Relaxed structures from a DFT study of CH3 on S's site in free-standing monolayer 2H-WS2

They can include metastable forms and reference structures, such as a clean host or a free molecule. Learned potentials proposed many of the starting structures, and made any amorphous part.

A slab (CH3S71W36, charge -1), relaxed in r2SCAN+rVV10:
111
Lattice="19.0199 0 0 -9.5099 16.4717 0 0 0 19" pbc="T T F"
S 3.162 1.848 7.181
S 6.336 1.835 7.213
S 9.513 1.83 7.226
S 12.692 1.829 7.248
S -0.065 1.868 7.237
S 1.57 4.553 7.239
S 4.753 4.574 7.221
S 7.926 4.575 7.224
S 11.1 4.574 7.236
S -3.163 7.31 7.249
S -0.003 7.296 7.249
S 3.165 7.319 7.224
S 6.338 7.32 7.226
S 9.511 7.32 7.229
S 12.683 7.317 7.237
S -4.754 10.063 7.227
S -1.58 10.055 7.232
S 1.586 10.059 7.23
S 4.756 10.065 7.228
S 7.925 10.068 7.227
S 11.096 10.065 7.225
S -6.347 12.812 7.215
S -3.164 12.804 7.214
S 0.007 12.807 7.223
S 3.176 12.813 7.23
S 6.34 12.817 7.224
S 9.51 12.814 7.222
S -4.744 15.55 7.191
S -7.947 15.556 7.185
S -1.576 15.555 7.214
S 1.596 15.557 7.231
S 4.775 15.57 7.249
S 7.939 15.582 7.242
S 15.895 1.848 7.32
S -1.579 4.527 7.32
S 14.273 4.571 7.254
W 3.17 0 8.74
W 0.083 0.065 8.744
W 1.574 2.643 8.739
W 6.339 -0.001 8.767
W 15.861 0.002 8.829
W 4.742 2.738 8.776
W 7.919 2.741 8.783
W 11.09 2.742 8.797
W 14.254 2.752 8.827
W 0.004 5.478 8.829
W 3.176 5.486 8.778
W 6.338 5.485 8.785
W 9.507 5.49 8.791
W 12.679 5.491 8.805
W 15.838 5.495 8.828
W -4.755 8.241 8.798
W -1.58 8.235 8.805
W 1.586 8.23 8.796
W 4.751 8.233 8.789
W 7.924 8.236 8.789
W 11.094 8.238 8.792
W -6.34 10.988 8.785
W -3.168 10.981 8.786
W 0.002 10.98 8.79
W 3.172 10.98 8.79
W 6.34 10.985 8.789
W 9.513 10.985 8.786
W -7.926 13.742 8.778
W -4.755 13.728 8.767
W -1.583 13.725 8.777
W 1.587 13.724 8.79
W 4.76 13.727 8.796
W 7.932 13.724 8.779
W 0.001 16.469 8.785
W 3.173 16.467 8.804
W -1.539 2.717 8.971
S 3.123 1.789 10.339
S 6.324 1.822 10.338
S 1.606 4.511 10.322
S 4.75 4.565 10.342
S 7.919 4.57 10.349
S 6.338 7.317 10.348
S 7.927 10.069 10.349
S 11.096 10.073 10.35
S -6.341 12.829 10.339
S -3.173 12.818 10.338
S -0.003 12.813 10.348
S 9.516 12.82 10.344
S -7.911 15.619 10.342
S -4.763 15.561 10.317
S -1.593 15.556 10.337
S 7.99 15.571 10.323
S 9.498 1.825 10.35
S 12.66 1.824 10.37
S 15.787 1.811 10.408
S -1.6 4.637 10.409
S 11.086 4.575 10.359
S 14.25 4.583 10.386
S -3.175 7.34 10.37
S 0.011 7.324 10.372
S 3.171 7.309 10.353
S 9.507 7.322 10.352
S 12.675 7.328 10.359
S -4.757 10.078 10.351
S -1.583 10.074 10.356
S 1.588 10.066 10.353
S 4.757 10.064 10.351
S 3.171 12.808 10.353
S 6.35 12.816 10.354
S 4.756 15.545 10.372
S 1.579 15.551 10.355
C -0.57 2.154 11.001
H -0.421 1.085 11.14
H 0.423 2.577 11.141
H -1.205 2.511 11.819

A slab (CH3S71W36, charge -1, net moment 2 μB), relaxed in r2SCAN+rVV10:
111
Lattice="19.0199 0 0 -9.5099 16.4717 0 0 0 19" pbc="T T F"
S 3.189 1.81 7.394
S 6.341 1.825 7.418
S 9.502 1.827 7.421
S 12.664 1.825 7.418
S 15.816 1.81 7.394
S -1.606 4.59 7.368
S 1.59 4.59 7.368
S 4.754 4.575 7.408
S 7.92 4.575 7.415
S 11.085 4.575 7.415
S 14.251 4.575 7.408
S -3.181 7.329 7.404
S -0.008 7.32 7.404
S 3.166 7.329 7.404
S 6.335 7.327 7.414
S 9.502 7.326 7.418
S 12.67 7.327 7.414
S -4.764 10.075 7.421
S -1.593 10.073 7.415
S 1.578 10.073 7.415
S 4.749 10.075 7.421
S 7.919 10.077 7.426
S 11.086 10.077 7.426
S -6.352 12.826 7.439
S -3.18 12.818 7.429
S -0.008 12.816 7.424
S 3.165 12.818 7.428
S 6.337 12.826 7.439
S 9.502 12.828 7.444
S -4.775 15.56 7.441
S -1.594 15.556 7.427
S 1.579 15.556 7.427
S 4.76 15.56 7.441
S -0.008 1.804 7.478
S -7.969 15.588 7.498
S 7.954 15.588 7.498
W 1.617 2.762 8.905
W 17.388 2.763 8.906
W -0.008 5.471 8.949
W 3.16 0.01 9.013
W 6.335 0.002 8.991
W 9.502 0 8.987
W 12.67 0.002 8.991
W 15.845 0.01 9.013
W 4.754 2.743 8.97
W 7.919 2.746 8.982
W 11.086 2.746 8.982
W 14.251 2.743 8.971
W 3.16 5.495 8.958
W 6.334 5.493 8.973
W 9.502 5.492 8.978
W 12.671 5.493 8.973
W 15.844 5.495 8.958
W -1.593 8.236 8.968
W 1.578 8.236 8.968
W 4.746 8.238 8.975
W 7.917 8.239 8.98
W 11.088 8.239 8.98
W 14.259 8.238 8.975
W -3.175 10.983 8.984
W -0.008 10.981 8.98
W 3.16 10.983 8.984
W 6.33 10.984 8.989
W 9.502 10.986 8.994
W 12.675 10.984 8.989
W -4.759 13.729 8.999
W -1.592 13.727 8.989
W 1.577 13.727 8.989
W 4.744 13.729 8.999
W 7.917 13.726 9.015
W 11.088 13.726 9.015
W -0.008 0.052 9.135
S 6.331 1.837 10.546
S 9.502 1.833 10.546
S 12.673 1.837 10.546
S 3.144 1.859 10.535
S 15.861 1.859 10.535
S -1.584 4.551 10.513
S 1.569 4.551 10.513
S 4.743 4.58 10.526
S 7.916 4.58 10.539
S 11.089 4.58 10.539
S 14.262 4.58 10.526
S -3.172 7.315 10.531
S -0.007 7.301 10.517
S 3.157 7.315 10.531
S 6.329 7.32 10.538
S 9.502 7.322 10.541
S 12.675 7.32 10.538
S -4.758 10.062 10.545
S -1.589 10.058 10.54
S 1.574 10.058 10.54
S 4.743 10.061 10.545
S 7.915 10.063 10.549
S 11.09 10.063 10.549
S -0.008 12.807 10.549
S -6.337 12.804 10.563
S -3.171 12.808 10.554
S 3.156 12.808 10.554
S 6.322 12.804 10.563
S 9.502 12.802 10.571
S -7.901 15.525 10.597
S 7.886 15.524 10.597
S -4.755 15.563 10.562
S -1.59 15.558 10.552
S 1.575 15.558 10.552
S 4.739 15.563 10.562
C -0.007 1.419 11.033
H -0.01 2.508 10.995
H 0.87 1.157 11.627
H 18.14 1.153 11.632

A slab (CH3S71W36, charge -1), relaxed in HSE06:
111
Lattice="18.9535 0 0 -9.4768 16.4142 0 0 0 19" pbc="T T F"
S 3.187 1.806 7.348
S 1.594 4.616 7.315
S -0.026 1.79 7.427
S 6.333 1.819 7.387
S 9.49 1.823 7.413
S 12.656 1.822 7.437
S 14.232 4.543 7.448
S 4.758 4.568 7.37
S 7.917 4.559 7.398
S 11.076 4.554 7.426
S -3.154 7.264 7.432
S -0.009 7.299 7.388
S 3.168 7.314 7.372
S 6.331 7.303 7.389
S 9.492 7.295 7.412
S 12.648 7.286 7.43
S -4.74 10.027 7.425
S -1.589 10.031 7.411
S 1.574 10.042 7.391
S 4.741 10.038 7.394
S 7.907 10.037 7.409
S 11.063 10.033 7.424
S -6.333 12.781 7.437
S -3.171 12.77 7.419
S -0.007 12.772 7.407
S 3.157 12.775 7.407
S 6.315 12.772 7.415
S 9.482 12.777 7.43
S -4.759 15.504 7.416
S -1.583 15.502 7.409
S 1.583 15.507 7.419
S 4.746 15.513 7.435
S 15.857 1.838 7.51
S -1.579 4.478 7.469
S -7.952 15.532 7.474
S 7.906 15.524 7.482
W 1.584 2.794 8.803
W 4.744 2.742 8.921
W 0.039 5.47 8.934
W 3.164 5.482 8.915
W 6.326 5.476 8.94
W 1.583 8.211 8.938
W 4.741 8.209 8.944
W 3.146 0.026 8.968
W 6.312 0.005 8.96
W 9.472 0 8.97
W 7.899 2.735 8.958
W 11.06 2.73 8.983
W 14.214 2.734 9.016
W 9.484 5.47 8.969
W 12.647 5.465 8.993
W 15.802 5.451 9.007
W -4.729 8.201 8.985
W -1.572 8.204 8.967
W 7.903 8.207 8.96
W 11.063 8.205 8.979
W -6.317 10.946 8.984
W -3.16 10.945 8.976
W -0.002 10.944 8.96
W 3.156 10.942 8.954
W 6.314 10.938 8.962
W 9.478 10.944 8.978
W -4.744 13.688 8.982
W -1.585 13.681 8.969
W 1.574 13.677 8.968
W 4.73 13.675 8.977
W 7.889 13.659 8.989
W 11.042 13.688 9.003
W 3.156 16.409 8.99
W 6.306 16.395 9.027
W 18.894 0.057 9.091
W -1.475 2.666 9.096
S 6.3 1.836 10.507
S 9.465 1.823 10.528
S 3.1 1.885 10.458
S 1.586 4.516 10.47
S 4.735 4.563 10.479
S 7.891 4.561 10.513
S 11.052 4.557 10.539
S -3.141 7.295 10.54
S 0.023 7.286 10.501
S 3.158 7.286 10.493
S 6.314 7.292 10.505
S 9.475 7.293 10.526
S 12.641 7.296 10.542
S -4.733 10.031 10.538
S -1.572 10.029 10.524
S 1.58 10.023 10.508
S 4.731 10.021 10.511
S 7.892 10.024 10.523
S 11.057 10.029 10.537
S 6.3 12.743 10.534
S -6.317 12.773 10.544
S -3.16 12.772 10.533
S -0.005 12.763 10.523
S 3.148 12.754 10.523
S -4.749 15.527 10.525
S -1.591 15.507 10.524
S 1.565 15.495 10.533
S 12.622 1.814 10.557
S 15.783 1.81 10.583
S -1.524 4.587 10.56
S 14.22 4.558 10.567
S 9.471 12.755 10.55
S 7.851 15.433 10.574
S -7.891 15.518 10.563
S 4.712 15.48 10.56
C -0.293 1.45 10.89
H -0.522 2.539 10.948
H 0.741 1.515 11.217
H 18.051 1.008 11.685

A slab (CH3S71W36, charge -1), relaxed in HSE06:
111
Lattice="18.9535 0 0 -9.4768 16.4142 0 0 0 19" pbc="T T F"
S 3.152 1.842 7.183
S 6.314 1.829 7.214
S 9.48 1.823 7.225
S 12.648 1.822 7.247
S -0.069 1.864 7.249
S 1.564 4.533 7.246
S 4.737 4.557 7.224
S 7.899 4.558 7.225
S 11.061 4.558 7.235
S -3.151 7.285 7.249
S 3.155 7.291 7.227
S 6.317 7.294 7.228
S 9.478 7.295 7.229
S 12.639 7.292 7.235
S -4.736 10.028 7.226
S -1.572 10.019 7.232
S 1.583 10.022 7.232
S 4.741 10.029 7.23
S 7.898 10.032 7.228
S 11.058 10.03 7.225
S -6.325 12.767 7.215
S -3.151 12.757 7.213
S 0.01 12.76 7.223
S 3.168 12.767 7.232
S 6.32 12.772 7.227
S 9.477 12.769 7.224
S -7.919 15.5 7.185
S -4.723 15.493 7.189
S -1.568 15.499 7.213
S 1.593 15.502 7.231
S 7.913 15.529 7.247
S 15.84 1.841 7.324
S -1.572 4.511 7.324
S 14.224 4.555 7.253
S -0.001 7.268 7.252
S 4.762 15.516 7.252
W 0.088 0.062 8.743
W 1.573 2.627 8.741
W -6.313 16.412 8.734
W 15.806 0.003 8.83
W 4.726 2.727 8.775
W 7.892 2.731 8.779
W 11.052 2.732 8.791
W 14.204 2.742 8.822
W 0.003 5.459 8.829
W 3.166 5.464 8.778
W 6.318 5.465 8.782
W 9.475 5.47 8.786
W 12.635 5.472 8.799
W 15.783 5.477 8.823
W -4.738 8.212 8.792
W -1.573 8.205 8.801
W 1.582 8.2 8.794
W 4.736 8.203 8.787
W 7.897 8.207 8.785
W 11.056 8.209 8.786
W -6.317 10.949 8.779
W -3.155 10.942 8.78
W 0.004 10.94 8.786
W 3.163 10.94 8.788
W 6.32 10.946 8.787
W 9.482 10.946 8.782
W -7.897 13.694 8.775
W -4.735 13.678 8.761
W -1.575 13.676 8.772
W 1.583 13.676 8.786
W 4.745 13.679 8.794
W 7.907 13.676 8.778
W -3.157 16.411 8.761
W 0.002 16.411 8.78
W 3.163 16.409 8.801
W -1.546 2.715 8.973
S 3.118 1.775 10.334
S 6.305 1.813 10.329
S 9.466 1.818 10.34
S 1.603 4.49 10.316
S 4.736 4.548 10.336
S 7.893 4.553 10.34
S 11.048 4.558 10.348
S 3.162 7.282 10.347
S 6.318 7.29 10.341
S 9.475 7.296 10.343
S 12.632 7.303 10.349
S -4.739 10.043 10.341
S -1.577 10.038 10.347
S 1.584 10.03 10.346
S 4.742 10.028 10.344
S 7.902 10.033 10.341
S 11.06 10.037 10.341
S -6.316 12.784 10.33
S -3.16 12.773 10.328
S -0.002 12.767 10.339
S 3.161 12.763 10.346
S 6.33 12.77 10.347
S 9.485 12.775 10.337
S -4.743 15.505 10.307
S -1.585 15.5 10.327
S 1.574 15.496 10.346
S 7.967 15.518 10.318
S -7.876 15.563 10.334
S 12.615 1.818 10.36
S 15.726 1.805 10.403
S -1.598 4.627 10.405
S 14.199 4.568 10.376
S -3.164 7.315 10.361
S 0.011 7.3 10.366
S 4.739 15.49 10.366
C -0.591 2.162 11.005
H -0.425 1.097 11.149
H 0.392 2.602 11.156
H -1.237 2.512 11.817

A slab (CH3S71W36, charge -1, net moment 2 μB), relaxed in HSE06:
111
Lattice="18.9535 0 0 -9.4768 16.4142 0 0 0 19" pbc="T T F"
S 3.188 1.798 7.396
S 6.327 1.816 7.419
S 9.477 1.819 7.423
S 12.628 1.816 7.419
S 15.767 1.798 7.397
S -1.591 4.578 7.369
S 1.592 4.578 7.369
S 4.745 4.558 7.409
S 7.9 4.557 7.416
S 11.054 4.557 7.416
S 14.209 4.558 7.409
S -3.163 7.304 7.406
S 0 7.296 7.407
S 3.163 7.304 7.405
S 6.32 7.3 7.415
S 9.477 7.298 7.419
S 12.634 7.299 7.415
S -4.74 10.038 7.422
S -1.58 10.037 7.417
S 1.58 10.037 7.417
S 4.74 10.039 7.422
S 7.899 10.039 7.427
S 11.055 10.039 7.427
S -6.322 12.779 7.441
S -3.162 12.772 7.431
S 0 12.77 7.427
S 3.162 12.772 7.431
S 6.323 12.779 7.441
S 9.477 12.78 7.446
S -4.751 15.503 7.444
S -1.581 15.5 7.429
S 1.582 15.5 7.429
S 4.751 15.503 7.444
S 0 1.794 7.482
S -7.935 15.531 7.501
S 7.935 15.531 7.501
W 1.621 2.756 8.902
W 17.333 2.756 8.902
W 0 5.455 8.948
W 3.157 0.005 9.012
W 6.32 0 8.988
W 12.634 0 8.989
W 15.798 0.004 9.013
W 4.746 2.732 8.967
W 7.899 2.734 8.978
W 11.055 2.734 8.978
W 14.208 2.732 8.967
W -3.157 5.476 8.955
W 3.158 5.476 8.955
W 6.32 5.473 8.969
W 9.477 5.472 8.974
W 12.634 5.473 8.969
W -4.737 8.208 8.972
W -1.58 8.207 8.966
W 1.581 8.207 8.966
W 4.738 8.208 8.972
W 7.897 8.208 8.977
W 11.057 8.208 8.977
W -6.316 10.944 8.986
W -3.157 10.943 8.981
W 0 10.942 8.978
W 3.157 10.943 8.982
W 6.316 10.944 8.987
W 9.477 10.944 8.991
W -7.897 13.674 9.012
W -4.735 13.679 8.997
W -1.578 13.678 8.987
W 1.579 13.678 8.987
W 4.735 13.679 8.997
W 7.897 13.674 9.012
W 0 16.412 8.985
W 0 0.041 9.134
S 6.317 1.83 10.538
S 9.477 1.826 10.538
S 12.637 1.83 10.538
S 3.142 1.852 10.526
S 15.812 1.853 10.527
S -1.572 4.538 10.506
S 1.572 4.538 10.505
S 4.734 4.563 10.518
S 7.896 4.562 10.531
S 11.058 4.562 10.531
S 14.22 4.563 10.518
S -3.154 7.289 10.524
S 0 7.277 10.511
S 3.155 7.289 10.524
S 6.315 7.293 10.53
S 9.477 7.294 10.533
S 12.639 7.293 10.53
S -4.734 10.025 10.537
S -1.576 10.022 10.533
S 1.577 10.022 10.533
S 4.734 10.025 10.537
S 7.895 10.025 10.541
S 11.059 10.025 10.541
S -3.153 12.761 10.547
S 0 12.761 10.542
S 3.153 12.761 10.547
S -1.577 15.502 10.545
S 1.577 15.502 10.545
S -6.307 12.756 10.555
S 6.308 12.756 10.556
S 9.477 12.753 10.564
S -7.864 15.465 10.59
S -4.729 15.505 10.556
S 4.729 15.505 10.556
S 7.865 15.465 10.591
C 0 1.394 11.033
H 0.002 2.484 10.991
H 0.874 1.131 11.631
H 18.079 1.134 11.63

A slab (CH3S71W36, charge -2, net moment 1 μB), relaxed in r2SCAN+rVV10:
111
Lattice="19.0199 0 0 -9.5099 16.4717 0 0 0 19" pbc="T T F"
S -1.596 4.572 7.127
S 1.596 4.572 7.126
S 0 1.77 7.183
S 3.19 1.809 7.159
S 6.347 1.822 7.182
S 9.511 1.827 7.188
S 12.674 1.823 7.182
S 15.832 1.81 7.16
S 4.758 4.577 7.176
S 7.927 4.577 7.187
S 11.094 4.577 7.187
S 14.263 4.577 7.177
S -3.172 7.321 7.178
S 0 7.318 7.168
S 3.172 7.321 7.178
S 6.342 7.328 7.193
S 9.511 7.329 7.199
S 12.679 7.328 7.193
S -4.758 10.072 7.201
S -1.586 10.069 7.188
S 1.587 10.069 7.187
S 4.759 10.072 7.201
S 7.928 10.079 7.215
S 11.093 10.079 7.215
S -6.349 12.829 7.224
S -3.174 12.812 7.203
S 0 12.81 7.194
S 3.175 12.812 7.203
S 6.349 12.829 7.224
S 9.511 12.829 7.239
S -4.773 15.555 7.211
S -1.587 15.551 7.193
S 1.588 15.551 7.193
S 4.774 15.555 7.211
S -7.991 15.604 7.315
S 7.992 15.604 7.315
W -1.578 2.735 8.657
W 1.58 2.735 8.656
W 4.758 2.746 8.731
W 7.925 2.743 8.748
W 11.096 2.743 8.748
W 14.263 2.745 8.732
W -3.156 5.481 8.727
W 0 5.459 8.701
W 3.157 5.481 8.726
W 6.338 5.491 8.745
W 12.683 5.491 8.745
W -1.582 8.229 8.738
W 1.583 8.229 8.738
W 3.177 0.024 8.783
W 15.844 0.023 8.783
W 9.51 5.49 8.752
W -4.747 8.232 8.753
W 4.748 8.232 8.753
W 7.923 8.237 8.763
W 11.097 8.237 8.763
W -6.333 10.985 8.775
W -3.165 10.978 8.76
W 0 10.977 8.751
W 3.166 10.978 8.759
W 6.333 10.985 8.774
W 9.51 10.989 8.785
W -4.748 13.728 8.776
W -1.582 13.724 8.758
W 1.583 13.724 8.758
W 4.749 13.728 8.775
W 7.926 13.714 8.81
W 11.095 13.714 8.811
W -3.168 16.469 8.755
W 0.001 16.469 8.752
W 3.169 16.469 8.755
W 0 0.162 8.995
S 6.335 1.835 10.309
S 9.51 1.83 10.31
S 12.686 1.835 10.309
S 3.145 1.869 10.292
S 15.876 1.868 10.292
S -1.544 4.507 10.273
S 1.546 4.507 10.272
S 4.742 4.575 10.293
S 7.921 4.574 10.309
S 11.1 4.574 10.309
S 14.279 4.574 10.294
S -3.153 7.299 10.304
S 0.001 7.283 10.28
S 3.154 7.299 10.303
S 6.332 7.314 10.315
S 9.51 7.316 10.32
S 12.689 7.314 10.315
S -4.743 10.055 10.324
S -1.578 10.05 10.312
S 1.579 10.05 10.312
S 4.744 10.055 10.323
S 7.919 10.06 10.334
S 11.102 10.06 10.335
S -3.158 12.806 10.327
S 0.001 12.804 10.318
S 3.159 12.806 10.327
S 6.319 12.804 10.35
S -4.743 15.568 10.332
S -1.582 15.557 10.317
S 1.583 15.557 10.317
S 4.744 15.567 10.332
S -6.319 12.804 10.35
S 9.51 12.805 10.367
S -7.875 15.536 10.382
S 7.875 15.535 10.382
C -0.001 1.181 11.093
H -0.867 1.819 11.25
H 0.867 1.815 11.255
H -0.004 0.411 11.874

A slab (CH3S71W36, charge -2, net moment 1 μB), relaxed in r2SCAN+rVV10:
111
Lattice="19.0199 0 0 -9.5099 16.4717 0 0 0 19" pbc="T T F"
S 0.002 1.809 7.31
S 3.205 1.812 7.295
S 6.358 1.824 7.349
S 1.596 4.619 7.274
S 4.771 4.582 7.331
S 3.175 7.335 7.339
S 9.525 1.829 7.379
S 12.702 1.827 7.4
S -1.598 4.475 7.442
S 7.941 4.574 7.363
S 11.11 4.572 7.391
S 14.274 4.565 7.411
S -3.166 7.304 7.385
S -0.012 7.313 7.355
S 6.349 7.328 7.357
S 9.522 7.322 7.379
S 12.69 7.318 7.394
S -4.755 10.066 7.389
S -1.591 10.064 7.377
S 1.58 10.072 7.36
S 4.757 10.073 7.366
S 7.933 10.072 7.381
S 11.104 10.07 7.392
S -6.348 12.824 7.393
S -3.177 12.813 7.383
S -0.002 12.814 7.374
S 3.171 12.819 7.379
S 6.338 12.822 7.383
S 9.516 12.82 7.4
S -7.999 15.59 7.448
S -4.773 15.554 7.374
S -1.584 15.553 7.373
S 1.594 15.56 7.388
S 4.773 15.571 7.407
S 15.911 1.852 7.476
S 7.952 15.586 7.466
W 1.591 2.775 8.756
W 3.16 0.031 8.923
W 6.334 0.004 8.924
W 9.506 -0.001 8.94
W 4.759 2.747 8.885
W 7.924 2.744 8.926
W 0.032 5.472 8.899
W 3.17 5.494 8.88
W 6.345 5.492 8.91
W 9.512 5.49 8.938
W -1.582 8.229 8.936
W 1.584 8.23 8.91
W 4.753 8.232 8.916
W 7.927 8.232 8.932
W 11.1 8.236 8.949
W -3.168 10.983 8.945
W -0.001 10.982 8.931
W 3.165 10.977 8.928
W 6.335 10.984 8.937
W -4.759 13.733 8.948
W -1.586 13.725 8.938
W 1.58 13.724 8.941
W 12.683 -0.001 8.963
W 11.104 2.737 8.952
W 14.256 2.751 8.983
W 12.687 5.491 8.96
W 15.842 5.495 8.965
W -4.74 8.234 8.952
W -6.332 10.991 8.954
W 9.514 10.983 8.951
W 4.752 13.724 8.953
W 7.919 13.697 8.964
W 11.094 13.716 8.972
W 6.332 16.466 9.004
W -0.064 0.167 9.071
W -1.434 2.605 9.051
S 3.111 1.881 10.426
S 1.584 4.509 10.432
S 4.746 4.574 10.449
S 6.32 1.839 10.477
S 9.499 1.83 10.499
S 12.67 1.823 10.534
S -1.55 4.564 10.506
S 7.915 4.574 10.486
S 11.09 4.576 10.51
S 14.267 4.583 10.532
S -3.152 7.326 10.518
S 0.017 7.295 10.473
S 3.164 7.302 10.467
S 6.332 7.313 10.481
S 9.506 7.319 10.5
S 12.685 7.327 10.514
S -4.747 10.068 10.512
S -1.576 10.061 10.498
S 1.584 10.051 10.484
S 4.747 10.053 10.487
S 7.92 10.058 10.499
S 11.1 10.065 10.511
S -6.329 12.817 10.524
S -3.168 12.817 10.506
S -0.003 12.806 10.499
S 3.16 12.798 10.501
S 6.324 12.792 10.517
S 9.51 12.801 10.525
S 4.736 15.541 10.54
S 7.895 15.493 10.546
S -7.933 15.582 10.518
S -4.77 15.583 10.49
S -1.597 15.561 10.495
S 1.573 15.55 10.507
S 15.838 1.83 10.565
C -0.272 1.478 10.957
H -0.466 2.564 11.024
H 0.766 1.462 11.284
H 18.113 1.025 11.726

A slab (CH3S71W36, net moment 1 μB), relaxed in r2SCAN+rVV10:
111
Lattice="19.0199 0 0 -9.5099 16.4717 0 0 0 19" pbc="T T F"
S -0.004 1.83 6.297
S 3.184 1.83 6.394
S 6.346 1.831 6.44
S 12.674 1.833 6.445
S 15.839 1.823 6.409
S -1.59 4.603 6.388
S 1.591 4.591 6.394
S 4.757 4.579 6.438
S 14.255 4.577 6.436
S -3.173 7.326 6.442
S -0.001 7.336 6.427
S 3.172 7.328 6.44
S -1.587 10.074 6.446
S 1.586 10.071 6.449
S -6.339 12.809 6.442
S -3.166 12.809 6.446
S 6.338 12.808 6.445
S 9.505 12.805 6.436
S -7.906 15.542 6.389
S 4.735 15.547 6.431
S -4.745 15.551 6.428
S -1.582 15.559 6.449
S 7.912 15.554 6.41
S 9.506 1.831 6.455
S 7.925 4.578 6.455
S 11.092 4.575 6.456
S 6.34 7.322 6.455
S 9.506 7.321 6.459
S 12.676 7.325 6.453
S -4.758 10.066 6.451
S 4.752 10.066 6.454
S 7.921 10.067 6.456
S 11.095 10.064 6.453
S -0.002 12.812 6.452
S 3.166 12.812 6.452
S 1.581 15.556 6.453
W 0.024 0.045 7.925
W -1.537 2.748 7.923
W 1.537 2.72 7.917
W 3.162 0.007 7.965
W 6.334 0.002 8.003
W 9.509 0.001 8.016
W 12.682 0.004 8.008
W 4.743 2.739 7.988
W 7.919 2.747 8.015
W 11.093 2.743 8.016
W 14.28 2.743 7.992
W 0 5.483 7.964
W 3.156 5.487 7.987
W 6.333 5.489 8.012
W 9.509 5.49 8.021
W 12.682 5.493 8.012
W 15.853 5.477 7.986
W -4.753 8.234 8.012
W -1.584 8.24 8.002
W 1.582 8.233 8.003
W 4.751 8.233 8.015
W 7.922 8.239 8.021
W 11.092 8.236 8.019
W -6.342 10.987 8.012
W -3.173 10.982 8.012
W 0 10.981 8.013
W 3.168 10.984 8.016
W 6.335 10.984 8.016
W 9.512 10.985 8.012
W -4.753 13.729 8.002
W -1.587 13.73 8.013
W 1.58 13.726 8.016
W 4.758 13.729 8.008
W 7.929 13.743 7.992
W 11.083 13.739 7.986
W 6.324 16.465 7.977
C -0.014 1.825 9.064
S 3.101 1.836 9.522
S 15.917 1.835 9.521
S -1.557 4.531 9.527
S 1.554 4.517 9.521
S -7.951 15.606 9.528
S 7.96 15.615 9.521
S 6.318 1.83 9.567
S 9.505 1.83 9.579
S 12.698 1.835 9.569
S 4.731 4.564 9.557
S 7.916 4.575 9.58
S 11.1 4.574 9.578
S 14.28 4.568 9.56
S -3.159 7.304 9.561
S -0.003 7.298 9.552
S 3.157 7.305 9.567
S 6.333 7.317 9.58
S 9.507 7.321 9.583
S 12.684 7.321 9.578
S -4.757 10.067 9.575
S -1.586 10.063 9.573
S 1.583 10.059 9.574
S 4.751 10.065 9.579
S 7.924 10.075 9.578
S 11.095 10.073 9.578
S -6.352 12.832 9.561
S -3.175 12.815 9.573
S -0.005 12.811 9.578
S 3.172 12.816 9.576
S 6.351 12.828 9.569
S 9.509 12.831 9.56
S -4.778 15.569 9.552
S -1.594 15.562 9.574
S 1.588 15.559 9.576
S 4.763 15.563 9.565
H -0.034 1.817 10.152
H -0.154 0.348 12.265
H 0.06 0.909 12.703

A slab (CH3S71W36, net moment 1 μB), relaxed in HSE06:
111
Lattice="18.9535 0 0 -9.4768 16.4142 0 0 0 19" pbc="T T F"
S 0 1.821 6.142
S 3.177 1.822 6.23
S -1.581 4.586 6.221
S 1.589 4.571 6.23
S -7.873 15.483 6.221
S 6.326 1.823 6.275
S 9.477 1.822 6.289
S 12.633 1.823 6.281
S 15.789 1.813 6.251
S 4.745 4.56 6.274
S 7.9 4.559 6.29
S 11.056 4.557 6.29
S 14.208 4.559 6.27
S -3.16 7.297 6.276
S 0.004 7.307 6.263
S 3.165 7.298 6.275
S 6.321 7.294 6.29
S 9.476 7.292 6.293
S 12.634 7.296 6.286
S -4.738 10.028 6.285
S -1.577 10.035 6.28
S 1.584 10.032 6.284
S 4.74 10.027 6.289
S 7.897 10.027 6.291
S 11.059 10.025 6.287
S -6.314 12.76 6.276
S -3.152 12.762 6.28
S 0.002 12.765 6.286
S 3.159 12.763 6.288
S 6.319 12.76 6.281
S 9.475 12.756 6.27
S -4.724 15.495 6.263
S -1.573 15.501 6.284
S 1.579 15.499 6.288
S 4.721 15.489 6.266
S 7.889 15.499 6.251
W 1.542 2.711 7.75
W 0.038 0.036 7.759
W 3.152 0.001 7.795
W 6.317 0 7.833
W 9.478 -0.001 7.846
W 12.641 0 7.839
W -1.527 2.746 7.759
W 4.73 2.727 7.819
W 7.895 2.733 7.846
W 11.059 2.731 7.846
W 14.23 2.734 7.824
W 0 5.461 7.795
W 3.15 5.463 7.819
W 6.316 5.467 7.843
W 12.641 5.471 7.841
W 15.801 5.455 7.816
W -4.735 8.203 7.841
W -1.575 8.207 7.831
W 1.582 8.201 7.833
W 4.738 8.201 7.846
W 11.057 8.205 7.849
W -6.317 10.943 7.841
W -3.157 10.941 7.841
W 0.002 10.94 7.843
W 3.161 10.94 7.846
W 6.317 10.943 7.846
W 9.482 10.943 7.842
W -4.734 13.678 7.831
W -1.578 13.678 7.843
W 1.579 13.675 7.846
W 4.744 13.679 7.839
W 7.906 13.688 7.824
W 11.048 13.688 7.816
W 6.299 16.4 7.811
W 9.478 5.468 7.851
W 7.898 8.206 7.851
C -0.018 1.811 8.895
S 3.096 1.825 9.348
S 15.862 1.827 9.347
S 1.552 4.5 9.348
S 7.936 15.555 9.347
S 6.3 1.821 9.393
S 9.476 1.822 9.405
S 12.656 1.826 9.395
S -1.549 4.519 9.358
S 4.72 4.546 9.384
S 7.893 4.556 9.405
S 11.064 4.555 9.404
S 14.232 4.551 9.387
S -3.146 7.276 9.386
S 0.001 7.27 9.377
S 3.15 7.277 9.393
S 6.315 7.288 9.405
S 9.478 7.293 9.409
S 12.643 7.292 9.403
S -4.737 10.029 9.4
S -1.577 10.024 9.398
S 1.58 10.021 9.399
S 4.739 10.027 9.405
S 7.9 10.035 9.404
S 11.06 10.034 9.403
S -6.325 12.782 9.386
S -3.162 12.768 9.398
S -0.001 12.763 9.403
S 3.164 12.767 9.402
S 6.333 12.779 9.395
S 9.481 12.781 9.387
S -7.915 15.544 9.359
S -4.757 15.511 9.377
S -1.585 15.503 9.399
S 1.585 15.502 9.402
S 4.746 15.504 9.395
H -0.041 1.797 9.981
H -0.207 0.425 12.512
H 0.039 1.037 12.858
